Relaxed crystal structures

ZrTiS4 (P-3m1), relaxed in HSE06+D3:
{"group": "P-3m1", "cell": {"a": 3.496, "c": 11.13}, "sites": [["Zr", "1a", 0, 0, 0], ["Ti", "1b", 0, 0, 0.5], ["S", "2d", "1/3", "2/3", 0.135], ["S", "2d", "1/3", "2/3", 0.621]]}

TiS3 (P21/m), relaxed in HSE06+D3:
{"group": "P2_1/m", "cell": {"a": 4.865, "b": 3.353, "c": 8.576, "beta": 97.28}, "sites": [["Ti", "2e", 0.2156, 0.25, 0.3444], ["S", "2e", 0.0347, 0.25, 0.8256], ["S", "2e", 0.6202, 0.25, 0.832], ["S", "2e", 0.7381, 0.25, 0.4489]]}

Zr2Se3S3 (Pm), relaxed in HSE06+D3:
{"group": "Pm", "cell": {"a": 5.225, "b": 3.656, "c": 9.08, "beta": 97.11}, "sites": [["Zr", "1a", 0, 0, 0], ["Zr", "1b", 0.4315, 0.5, 0.6708], ["Se", "1a", 0.1781, 0, 0.4868], ["Se", "1a", 0.4772, 0, 0.8935], ["Se", "1b", 0.9535, 0.5, 0.7779], ["S", "1a", 0.6043, 0, 0.5081], ["S", "1b", 0.2384, 0.5, 0.1637], ["S", "1b", 0.845, 0.5, 0.1714]]}

Zr3Te4S2 (P3m1), relaxed in HSE06+D3:
{"group": "P3m1", "cell": {"a": 3.802, "c": 18.586}, "sites": [["Zr", "1a", 0, 0, 0], ["Zr", "1a", 0, 0, 0.3212], ["Zr", "1a", 0, 0, 0.6752], ["Te", "1b", "1/3", "2/3", 0.2232], ["Te", "1b", "1/3", "2/3", 0.5746], ["Te", "1b", "1/3", "2/3", 0.8995], ["Te", "1c", "2/3", "1/3", 0.419], ["S", "1c", "2/3", "1/3", 0.0692], ["S", "1c", "2/3", "1/3", 0.7443]]}

Zr3Te2S4 (P3m1), relaxed in HSE06+D3:
{"group": "P3m1", "cell": {"a": 3.692, "c": 17.913}, "sites": [["Zr", "1a", 0, 0, 0], ["Zr", "1a", 0, 0, 0.3076], ["Zr", "1a", 0, 0, 0.6517], ["Te", "1b", "1/3", "2/3", 0.4153], ["Te", "1b", "1/3", "2/3", 0.7592], ["S", "1b", "1/3", "2/3", 0.0788], ["S", "1c", "2/3", "1/3", 0.2329], ["S", "1c", "2/3", "1/3", 0.5763], ["S", "1c", "2/3", "1/3", 0.9206]]}

ZrSeS2 (P21/m), relaxed in HSE06+D3:
{"group": "P2_1/m", "cell": {"a": 5.23, "b": 3.64, "c": 8.893, "beta": 97.05}, "sites": [["Zr", "2e", 0.215, 0.25, 0.3323], ["S", "2e", 0.0225, 0.25, 0.8355], ["S", "2e", 0.6294, 0.25, 0.8426], ["Se", "2e", 0.7371, 0.25, 0.44]]}
